Relaxed structures from a DFT study of these cases:
- W on Ti's site in TiSi2 (Cmcm)
- W on Si's site in TiSi2 (Cmcm)

They can include metastable forms and reference structures, such as a clean host or a free molecule. Learned potentials proposed many of the starting structures, and made any amorphous part.

A periodic cell (Si144Ti71W), relaxed in r2SCAN:
216
Lattice="-10.5825 0 -10.6963 10.5825 0 -10.6963 10.5825 -13.5139 0" pbc="T T T"
Si 1.764 -3.359 -20.512
Ti 7.053 -12.117 -18.719
Ti 10.581 -12.116 -18.719
Si 8.818 -10.128 -18.719
Si 3.527 -7.596 -18.719
Si 7.053 -7.541 -18.719
Ti 5.277 -5.36 -18.719
W 1.764 -5.293 -18.719
Si -0.013 -3.348 -18.719
Si 3.54 -3.348 -18.719
Si -1.765 -0.782 -18.719
Si 1.764 -0.781 -18.719
Si 8.818 -12.722 -16.936
Si 12.346 -12.719 -16.937
Si 7.053 -10.137 -16.936
Si 10.582 -10.137 -16.936
Ti 5.284 -8.146 -16.934
Ti 8.815 -8.15 -16.936
Si 3.524 -5.988 -16.945
Si 7.051 -5.965 -16.937
Si 1.764 -3.359 -16.925
Si 5.291 -3.383 -16.933
Ti 0.001 -1.398 -16.939
Ti 3.526 -1.398 -16.939
Ti 3.527 -12.118 -15.154
Ti 7.054 -12.118 -15.153
Ti 10.583 -12.119 -15.153
Ti 14.11 -12.119 -15.153
Si 5.291 -10.13 -15.151
Si 8.818 -10.129 -15.154
Si 12.346 -10.131 -15.154
Si 7.054 -7.542 -15.153
Si 10.582 -7.543 -15.153
Ti -1.757 -5.363 -15.16
Ti 1.764 -5.363 -15.167
Ti 5.285 -5.363 -15.16
Ti 8.819 -5.363 -15.152
Si -0.001 -3.377 -15.155
Si 3.529 -3.377 -15.155
Si 7.056 -3.375 -15.153
Si -5.292 -0.79 -15.152
Si -1.765 -0.786 -15.154
Si 1.764 -0.783 -15.155
Si 5.292 -0.786 -15.154
Si 1.764 -10.136 -15.145
Si 0.007 -7.548 -15.15
Si 3.52 -7.548 -15.15
Si 5.291 -12.725 -13.371
Si 8.819 -12.725 -13.37
Si 12.346 -12.727 -13.369
Si 15.873 -12.725 -13.37
Si 3.528 -10.139 -13.369
Si 7.055 -10.138 -13.37
Si 10.582 -10.139 -13.372
Si 14.11 -10.139 -13.372
Ti 1.764 -8.153 -13.367
Ti 5.291 -8.151 -13.369
Ti 8.819 -8.151 -13.371
Ti 12.346 -8.153 -13.374
Si 0.004 -5.966 -13.373
Si 3.524 -5.966 -13.373
Si 7.055 -5.966 -13.37
Si 10.586 -5.966 -13.368
Si -1.764 -3.385 -13.37
Si 1.764 -3.387 -13.371
Si 5.291 -3.385 -13.37
Si 8.819 -3.385 -13.371
Ti -3.528 -1.397 -13.37
Ti 0 -1.398 -13.373
Ti 3.527 -1.398 -13.373
Ti 7.055 -1.397 -13.37
Ti 0 -12.119 -11.587
Ti 3.527 -12.119 -11.587
Ti 7.056 -12.118 -11.588
Ti 10.583 -12.118 -11.587
Ti 14.109 -12.118 -11.587
Ti 17.636 -12.118 -11.588
Si -1.765 -10.129 -11.587
Si 1.764 -10.131 -11.586
Si 5.292 -10.129 -11.587
Si 8.819 -10.13 -11.589
Si 12.346 -10.136 -11.596
Si 15.873 -10.13 -11.589
Si -3.529 -7.542 -11.587
Si -0.001 -7.543 -11.588
Si 3.529 -7.543 -11.588
Si 7.056 -7.542 -11.587
Si 10.59 -7.548 -11.591
Si 14.103 -7.548 -11.591
Ti -5.298 -5.363 -11.581
Ti -1.764 -5.363 -11.589
Ti 1.764 -5.364 -11.584
Ti 5.291 -5.363 -11.589
Ti 8.825 -5.363 -11.581
Ti 12.346 -5.363 -11.574
Si -7.054 -3.377 -11.585
Si -3.526 -3.375 -11.588
Si 0.001 -3.376 -11.589
Si 3.527 -3.376 -11.589
Si 7.054 -3.375 -11.588
Si 10.581 -3.377 -11.585
Si -8.819 -0.783 -11.586
Si -5.29 -0.786 -11.587
Si -1.763 -0.79 -11.589
Si 1.764 -0.793 -11.589
Si 5.291 -0.79 -11.589
Si 8.818 -0.786 -11.587
Si 1.764 -12.719 -9.804
Si 5.292 -12.722 -9.805
Si 8.819 -12.729 -9.805
Si 12.346 -12.732 -9.805
Si 15.874 -12.729 -9.805
Si 19.4 -12.722 -9.805
Si -0.001 -10.137 -9.805
Si 3.528 -10.137 -9.805
Si 7.057 -10.137 -9.805
Si 10.584 -10.143 -9.806
Si 14.108 -10.143 -9.806
Si 17.636 -10.137 -9.805
Ti 1.764 -8.151 -9.805
Ti 12.346 -8.152 -9.797
Ti -1.767 -8.15 -9.805
Ti 5.295 -8.15 -9.805
Ti 8.826 -8.146 -9.806
Ti 15.866 -8.146 -9.806
Si -3.532 -5.965 -9.804
Si 0 -5.969 -9.805
Si 3.528 -5.969 -9.805
Si 7.059 -5.965 -9.804
Si 10.586 -5.988 -9.796
Si 14.106 -5.988 -9.796
Si -5.292 -3.383 -9.807
Si -1.764 -3.385 -9.805
Si 1.764 -3.385 -9.806
Si 5.291 -3.385 -9.805
Si 8.819 -3.383 -9.807
Ti -7.056 -1.398 -9.801
Ti -3.528 -1.397 -9.805
Ti 0 -1.397 -9.806
Ti 3.528 -1.397 -9.806
Ti 7.056 -1.397 -9.805
Ti 10.584 -1.398 -9.801
Ti 3.529 -12.116 -8.022
Ti 7.057 -12.117 -8.022
Ti 10.582 -12.12 -8.022
Ti 14.11 -12.12 -8.022
Si 1.764 -10.129 -8.022
Si 5.292 -10.128 -8.022
Si 8.822 -10.131 -8.022
Si 12.346 -10.142 -8.022
Si 15.871 -10.131 -8.022
Si 10.583 -7.596 -8.022
Si -0.001 -7.545 -8.022
Si 3.528 -7.545 -8.022
Si 7.057 -7.541 -8.022
Ti -1.763 -5.363 -8.022
Ti 1.764 -5.362 -8.022
Ti 5.291 -5.363 -8.022
Ti 8.833 -5.36 -8.022
Si -3.527 -3.377 -8.022
Si 0 -3.375 -8.022
Si 3.528 -3.375 -8.022
Si 7.055 -3.377 -8.022
Si -5.29 -0.782 -8.022
Si -1.764 -0.791 -8.022
Si 1.764 -0.794 -8.022
Si 5.291 -0.791 -8.022
Si 5.292 -12.722 -6.24
Si 8.819 -12.729 -6.239
Si 12.346 -12.732 -6.239
Si 15.874 -12.729 -6.239
Si 3.528 -10.137 -6.239
Si 7.057 -10.137 -6.24
Si 10.584 -10.143 -6.238
Si 14.108 -10.143 -6.238
Ti 1.764 -8.151 -6.239
Ti 12.346 -8.152 -6.248
Ti 5.295 -8.15 -6.239
Ti 8.826 -8.146 -6.238
Si 0 -5.969 -6.24
Si 3.528 -5.969 -6.24
Si 7.059 -5.965 -6.241
Si 10.586 -5.988 -6.248
Si -1.764 -3.385 -6.24
Si 1.764 -3.385 -6.239
Si 5.291 -3.385 -6.24
Si 8.819 -3.383 -6.237
Ti -3.528 -1.397 -6.24
Ti 0 -1.397 -6.239
Ti 3.528 -1.397 -6.239
Ti 7.056 -1.397 -6.24
Ti 7.056 -12.118 -4.457
Ti 10.583 -12.118 -4.457
Si 5.292 -10.129 -4.458
Si 8.819 -10.13 -4.455
Si 3.529 -7.543 -4.456
Si 7.056 -7.542 -4.457
Ti 1.764 -5.364 -4.46
Ti 5.291 -5.363 -4.456
Si 0.001 -3.376 -4.456
Si 3.527 -3.376 -4.456
Si 7.054 -3.375 -4.456
Si -1.763 -0.79 -4.456
Si 1.764 -0.793 -4.455
Si 8.819 -12.725 -2.674
Si 12.346 -12.727 -2.675
Si 7.055 -10.138 -2.674
Si 10.582 -10.139 -2.673
Ti 5.291 -8.151 -2.675
Ti 8.819 -8.151 -2.673
Si 3.524 -5.966 -2.671
Si 7.055 -5.966 -2.674
Si 1.764 -3.387 -2.673
Si 5.291 -3.385 -2.674
Ti 0 -1.398 -2.672
Ti 3.527 -1.398 -2.672

A periodic cell (Si143Ti72W), relaxed in r2SCAN:
216
Lattice="-10.5825 0 -10.6963 10.5825 0 -10.6963 10.5825 -13.5139 0" pbc="T T T"
Si 1.764 -3.343 -20.517
Ti 7.055 -12.114 -18.719
Ti 10.57 -12.142 -18.719
Si 5.289 -10.126 -18.719
Si 8.817 -10.136 -18.719
Si 3.527 -7.542 -18.719
Si 7.057 -7.549 -18.719
Ti 1.764 -5.353 -18.719
Ti 5.284 -5.355 -18.719
Si -0.003 -3.336 -18.719
Si 3.531 -3.336 -18.719
W 1.764 -1.318 -18.719
Si -1.749 -0.754 -18.719
Si 12.346 -12.912 -17.019
Si 8.816 -12.716 -16.923
Si 10.584 -10.157 -16.941
Si 7.053 -10.136 -16.936
Ti 8.82 -8.155 -16.936
Ti 5.289 -8.147 -16.937
Si 3.525 -5.973 -16.931
Si 7.053 -5.971 -16.938
Si -1.766 -3.381 -16.929
Si 5.293 -3.381 -16.929
Si 1.764 -3.343 -16.92
Ti -0.071 -1.37 -16.825
Ti 3.598 -1.37 -16.825
Ti 3.528 -12.115 -15.161
Ti 7.049 -12.107 -15.152
Ti 10.588 -12.129 -15.153
Ti 14.104 -12.129 -15.153
Si 1.764 -10.128 -15.155
Si 5.289 -10.125 -15.153
Si 8.821 -10.132 -15.155
Si 12.346 -10.142 -15.161
Si 10.585 -7.551 -15.156
Si 7.053 -7.546 -15.153
Ti -1.762 -5.367 -15.151
Ti 5.29 -5.367 -15.151
Ti 8.818 -5.367 -15.157
Si 7.057 -3.376 -15.152
Si -5.287 -0.78 -15.158
Si 0.003 -7.547 -15.15
Si 3.525 -7.547 -15.15
Ti 1.764 -5.365 -15.148
Si -0.006 -3.377 -15.139
Si 3.533 -3.377 -15.139
Si -1.799 -0.772 -15.121
Si 1.764 -0.766 -15.097
Si 5.327 -0.772 -15.121
Si 5.291 -12.706 -13.378
Si 8.819 -12.706 -13.363
Si 12.346 -12.701 -13.35
Si 15.874 -12.706 -13.363
Si 3.527 -10.144 -13.367
Si 7.055 -10.134 -13.37
Si 10.583 -10.144 -13.374
Si 14.109 -10.144 -13.374
Ti 1.764 -8.157 -13.365
Ti 12.346 -8.157 -13.376
Ti 5.29 -8.15 -13.368
Ti 8.82 -8.15 -13.372
Si 0.002 -5.972 -13.366
Si 3.525 -5.972 -13.366
Si 7.055 -5.968 -13.37
Si 10.585 -5.972 -13.375
Si -1.767 -3.386 -13.363
Si 1.764 -3.379 -13.362
Si 5.294 -3.386 -13.363
Si 8.816 -3.386 -13.378
Ti -3.528 -1.395 -13.37
Ti 7.055 -1.395 -13.37
Ti -0.006 -1.393 -13.349
Ti 3.533 -1.393 -13.349
Ti 0.006 -12.129 -11.588
Ti 3.522 -12.129 -11.588
Ti 7.061 -12.107 -11.589
Ti 10.582 -12.115 -11.58
Ti 14.111 -12.115 -11.58
Ti 17.632 -12.107 -11.589
Si -1.761 -10.132 -11.586
Si 1.764 -10.142 -11.58
Si 5.289 -10.132 -11.586
Si 8.821 -10.125 -11.588
Si 12.346 -10.128 -11.586
Si 15.871 -10.125 -11.588
Si 0.002 -7.551 -11.585
Si 3.525 -7.551 -11.585
Si -3.529 -7.546 -11.588
Si 7.057 -7.546 -11.588
Si 10.585 -7.547 -11.591
Si 14.107 -7.547 -11.591
Ti -5.293 -5.367 -11.59
Ti -1.765 -5.367 -11.584
Ti 1.764 -5.366 -11.583
Ti 5.292 -5.367 -11.584
Ti 8.82 -5.367 -11.59
Ti 12.346 -5.365 -11.593
Si -3.525 -3.376 -11.589
Si -0.001 -3.377 -11.583
Si 3.528 -3.377 -11.583
Si 7.053 -3.376 -11.589
Si 10.577 -3.377 -11.602
Si -8.819 -0.766 -11.644
Si -5.256 -0.772 -11.62
Si -1.768 -0.78 -11.583
Si 1.764 -0.784 -11.579
Si 5.296 -0.78 -11.583
Si 8.783 -0.772 -11.62
Ti -6.984 -1.37 -9.916
Ti 10.512 -1.37 -9.916
Si 5.294 -12.716 -9.818
Si 8.818 -12.722 -9.801
Si 12.346 -12.725 -9.799
Si 15.875 -12.722 -9.801
Si 19.399 -12.716 -9.818
Si 0.002 -10.157 -9.8
Si 3.526 -10.157 -9.8
Si 7.057 -10.136 -9.805
Si 10.583 -10.136 -9.804
Si 14.109 -10.136 -9.804
Si 17.635 -10.136 -9.805
Ti -1.762 -8.155 -9.805
Ti 1.764 -8.16 -9.801
Ti 5.29 -8.155 -9.805
Ti 8.821 -8.147 -9.804
Ti 12.346 -8.15 -9.804
Ti 15.872 -8.147 -9.804
Si -3.53 -5.971 -9.803
Si 0 -5.976 -9.802
Si 3.527 -5.976 -9.802
Si 7.057 -5.971 -9.803
Si 10.585 -5.973 -9.81
Si 14.107 -5.973 -9.81
Si -5.289 -3.381 -9.812
Si -1.766 -3.384 -9.804
Si 1.764 -3.383 -9.803
Si 5.293 -3.384 -9.804
Si 8.817 -3.381 -9.812
Ti -3.531 -1.393 -9.8
Ti -0.003 -1.394 -9.803
Ti 3.531 -1.394 -9.803
Ti 7.058 -1.393 -9.8
Si 1.764 -12.912 -9.722
Ti 3.54 -12.142 -8.022
Ti 7.055 -12.114 -8.022
Ti 10.582 -12.116 -8.022
Ti 14.111 -12.116 -8.022
Si 1.764 -10.174 -8.022
Si 5.293 -10.136 -8.022
Si 8.821 -10.126 -8.022
Si 12.346 -10.127 -8.022
Si 0.002 -7.555 -8.022
Si 3.525 -7.555 -8.022
Si 7.053 -7.549 -8.022
Si 10.583 -7.542 -8.022
Ti -1.765 -5.366 -8.022
Ti 1.764 -5.364 -8.022
Ti 5.293 -5.366 -8.022
Ti 8.826 -5.355 -8.022
Si -3.529 -3.374 -8.022
Si -0.002 -3.375 -8.022
Si 3.529 -3.375 -8.022
Si 7.057 -3.374 -8.022
Si -5.306 -0.754 -8.022
Si -1.766 -0.787 -8.022
Si 1.764 -0.791 -8.022
Si 5.294 -0.787 -8.022
Si 5.294 -12.716 -6.227
Si 8.818 -12.722 -6.243
Si 12.346 -12.725 -6.245
Si 15.875 -12.722 -6.243
Si 3.526 -10.157 -6.244
Si 7.057 -10.136 -6.24
Si 10.583 -10.136 -6.24
Si 14.109 -10.136 -6.24
Ti 1.764 -8.16 -6.243
Ti 5.29 -8.155 -6.24
Ti 8.821 -8.147 -6.24
Ti 12.346 -8.15 -6.24
Si 0 -5.976 -6.242
Si 3.527 -5.976 -6.242
Si 7.057 -5.971 -6.242
Si 10.585 -5.973 -6.235
Si -1.766 -3.384 -6.241
Si 1.764 -3.383 -6.241
Si 5.293 -3.384 -6.241
Ti -3.531 -1.393 -6.245
Ti -0.003 -1.394 -6.241
Ti 3.531 -1.394 -6.241
Ti 7.058 -1.393 -6.245
Ti 7.061 -12.107 -4.455
Ti 10.582 -12.115 -4.465
Si 5.289 -10.132 -4.459
Si 8.821 -10.125 -4.456
Si 3.525 -7.551 -4.46
Si 7.057 -7.546 -4.457
Ti 1.764 -5.366 -4.462
Ti 5.292 -5.367 -4.46
Si -0.001 -3.377 -4.461
Si 3.528 -3.377 -4.461
Si 7.053 -3.376 -4.456
Si -1.768 -0.78 -4.462
Si 1.764 -0.784 -4.466
Si 8.819 -12.706 -2.682
Si 12.346 -12.701 -2.694
Si 7.055 -10.134 -2.674
Si 10.583 -10.144 -2.67
Ti 5.29 -8.15 -2.676
Ti 8.82 -8.15 -2.672
Si 3.525 -5.972 -2.679
Si 7.055 -5.968 -2.674
Si 1.764 -3.379 -2.683
Si 5.294 -3.386 -2.682
Ti -0.006 -1.393 -2.695
Ti 3.533 -1.393 -2.695
Si 3.533 -3.377 -0.906

A periodic cell (Si143Ti72W), relaxed in r2SCAN:
216
Lattice="-10.5825 0 -10.6963 10.5825 0 -10.6963 10.5825 -13.5139 0" pbc="T T T"
Si 7.052 -10.131 -20.499
Ti 7.051 -12.115 -18.719
Ti 10.578 -12.127 -18.719
Si 5.288 -10.116 -18.719
Si 8.816 -10.133 -18.719
Si 7.052 -7.515 -18.719
Si 3.528 -7.449 -18.719
Ti 1.732 -5.345 -18.719
Ti 5.323 -5.345 -18.719
W 3.528 -3.073 -18.719
Si 1.863 -0.991 -18.719
Si -1.767 -0.787 -18.719
Si 12.35 -12.817 -16.971
Si 8.815 -12.722 -16.937
Si 3.528 -10.125 -16.939
Si 7.052 -10.131 -16.939
Si 10.583 -10.148 -16.94
Ti 8.822 -8.153 -16.937
Ti 5.287 -8.138 -16.939
Si 7.061 -5.953 -16.925
Si 3.528 -5.807 -16.945
Si 1.762 -3.402 -16.919
Si 5.293 -3.402 -16.919
Ti -0.026 -1.393 -16.924
Ti 3.528 -1.374 -16.754
Ti 3.528 -12.115 -15.158
Ti 7.055 -12.115 -15.156
Ti 10.579 -12.119 -15.156
Si 1.766 -10.119 -15.159
Si 5.289 -10.119 -15.159
Si 8.819 -10.129 -15.154
Si 12.347 -10.14 -15.158
Si 10.585 -7.557 -15.155
Si 0 -7.546 -15.155
Si 3.528 -7.493 -15.179
Si 7.055 -7.546 -15.155
Ti -1.766 -5.369 -15.151
Ti 8.821 -5.369 -15.151
Si -0.001 -3.372 -15.151
Si 7.056 -3.372 -15.151
Si -5.289 -0.779 -15.158
Si -1.767 -0.78 -15.155
Ti 14.11 -12.133 -15.145
Ti 1.754 -5.371 -15.118
Ti 5.301 -5.371 -15.118
Si 3.528 -3.4 -15.095
Si 1.718 -0.781 -15.106
Si 5.337 -0.781 -15.106
Si 5.296 -12.702 -13.382
Si 8.819 -12.719 -13.37
Si 12.341 -12.702 -13.359
Si 15.879 -12.702 -13.359
Si 3.528 -10.142 -13.368
Si 7.054 -10.139 -13.37
Si 10.583 -10.139 -13.371
Si 14.11 -10.142 -13.373
Ti 1.768 -8.152 -13.37
Ti 5.287 -8.152 -13.37
Ti 8.819 -8.153 -13.37
Ti 12.351 -8.152 -13.371
Si -0.003 -5.978 -13.362
Si 3.528 -5.976 -13.353
Si 7.058 -5.978 -13.362
Si 10.579 -5.978 -13.379
Si -1.764 -3.391 -13.37
Si 8.819 -3.391 -13.37
Ti -3.514 -1.395 -13.385
Ti -0.013 -1.395 -13.355
Ti 7.068 -1.395 -13.355
Si 1.756 -3.389 -13.348
Si 5.299 -3.389 -13.348
Ti 3.528 -1.398 -13.349
Ti -0.004 -12.119 -11.585
Ti 3.528 -12.133 -11.596
Ti 7.059 -12.119 -11.585
Ti 10.583 -12.115 -11.585
Ti 14.11 -12.115 -11.583
Ti 17.637 -12.115 -11.585
Si -1.764 -10.129 -11.587
Si 1.764 -10.14 -11.582
Si 5.291 -10.14 -11.582
Si 8.819 -10.129 -11.587
Si 12.348 -10.119 -11.582
Si 15.872 -10.119 -11.582
Si 0.003 -7.557 -11.586
Si 3.528 -7.56 -11.583
Si 7.052 -7.557 -11.586
Si -3.528 -7.546 -11.585
Si 10.583 -7.546 -11.585
Si 14.11 -7.493 -11.562
Ti -5.281 -5.371 -11.623
Ti -1.762 -5.369 -11.59
Ti 1.761 -5.37 -11.576
Ti 5.294 -5.37 -11.576
Ti 8.817 -5.369 -11.59
Ti 12.336 -5.371 -11.623
Si -3.526 -3.372 -11.59
Si -0.002 -3.378 -11.58
Si 3.528 -3.379 -11.576
Si 7.057 -3.378 -11.58
Si 10.581 -3.372 -11.59
Si -8.865 -0.781 -11.635
Si -5.245 -0.781 -11.635
Si -1.76 -0.78 -11.586
Si 1.762 -0.779 -11.583
Si 5.293 -0.779 -11.583
Si 8.815 -0.78 -11.586
Ti -7.055 -1.374 -9.987
Si 1.768 -12.817 -9.77
Si 5.287 -12.817 -9.77
Si 8.823 -12.722 -9.804
Si 12.348 -12.718 -9.802
Si 15.872 -12.718 -9.802
Si 19.397 -12.722 -9.804
Si 3.528 -10.16 -9.802
Si 0.001 -10.148 -9.801
Si 7.054 -10.148 -9.801
Si 10.585 -10.131 -9.802
Si 14.11 -10.125 -9.801
Ti -1.761 -8.153 -9.804
Ti 1.765 -8.159 -9.802
Ti 5.29 -8.159 -9.802
Ti 8.816 -8.153 -9.804
Ti 12.35 -8.138 -9.802
Ti 15.87 -8.138 -9.802
Si -3.522 -5.953 -9.816
Si 0.003 -5.978 -9.804
Si 3.528 -5.981 -9.801
Si 7.052 -5.978 -9.804
Si 10.577 -5.953 -9.816
Si 14.11 -5.807 -9.795
Si -5.29 -3.402 -9.822
Si -1.756 -3.383 -9.801
Si 1.766 -3.384 -9.801
Si 5.289 -3.384 -9.801
Si 8.811 -3.383 -9.801
Si 12.345 -3.402 -9.822
Ti -3.502 -1.393 -9.817
Ti 0.006 -1.391 -9.807
Ti 3.528 -1.392 -9.803
Ti 7.049 -1.391 -9.807
Ti 10.557 -1.393 -9.817
Ti 3.528 -12.135 -8.022
Ti 7.06 -12.127 -8.022
Ti 10.587 -12.115 -8.022
Ti 14.11 -12.114 -8.022
Si 1.763 -10.15 -8.022
Si 5.292 -10.15 -8.022
Si 8.822 -10.133 -8.022
Si 12.35 -10.116 -8.022
Si 0.002 -7.552 -8.022
Si 3.528 -7.559 -8.022
Si 7.053 -7.552 -8.022
Si 10.585 -7.515 -8.022
Ti -1.746 -5.366 -8.022
Ti 1.767 -5.367 -8.022
Ti 5.288 -5.367 -8.022
Ti 8.801 -5.366 -8.022
Si -3.511 -3.364 -8.022
Si 0.008 -3.374 -8.022
Si 3.528 -3.375 -8.022
Si 7.047 -3.374 -8.022
Si 10.566 -3.364 -8.022
Si -5.39 -0.991 -8.022
Si -1.76 -0.787 -8.022
Si 1.766 -0.783 -8.022
Si 5.289 -0.783 -8.022
Si 5.287 -12.817 -6.275
Si 8.823 -12.722 -6.241
Si 12.348 -12.718 -6.243
Si 15.872 -12.718 -6.243
Si 3.528 -10.16 -6.242
Si 7.054 -10.148 -6.244
Si 10.585 -10.131 -6.242
Ti 1.765 -8.159 -6.242
Ti 5.29 -8.159 -6.242
Ti 8.816 -8.153 -6.241
Ti 12.35 -8.138 -6.243
Si 0.003 -5.978 -6.24
Si 3.528 -5.981 -6.243
Si 7.052 -5.978 -6.24
Si 10.577 -5.953 -6.229
Si -1.756 -3.383 -6.243
Si 1.766 -3.384 -6.243
Si 5.289 -3.384 -6.243
Si 8.811 -3.383 -6.243
Ti -3.502 -1.393 -6.227
Ti 0.006 -1.391 -6.238
Ti 3.528 -1.392 -6.241
Ti 7.049 -1.391 -6.238
Ti 7.059 -12.119 -4.459
Ti 10.583 -12.115 -4.46
Si 5.291 -10.14 -4.462
Si 8.819 -10.129 -4.458
Si 3.528 -7.56 -4.462
Si 7.052 -7.557 -4.459
Ti 1.761 -5.37 -4.469
Ti 5.294 -5.37 -4.469
Si -0.002 -3.378 -4.464
Si 3.528 -3.379 -4.469
Si 7.057 -3.378 -4.464
Si -1.76 -0.78 -4.459
Si 1.762 -0.779 -4.461
Si 8.819 -12.719 -2.674
Si 12.341 -12.702 -2.685
Si 7.054 -10.139 -2.674
Si 10.583 -10.139 -2.674
Ti 5.287 -8.152 -2.674
Ti 8.819 -8.153 -2.674
Si 3.528 -5.976 -2.692
Si 7.058 -5.978 -2.683
Si 1.756 -3.389 -2.696
Si 5.299 -3.389 -2.696
Ti -0.013 -1.395 -2.689
Ti 3.528 -1.398 -2.695
Si 3.528 -3.4 -0.949
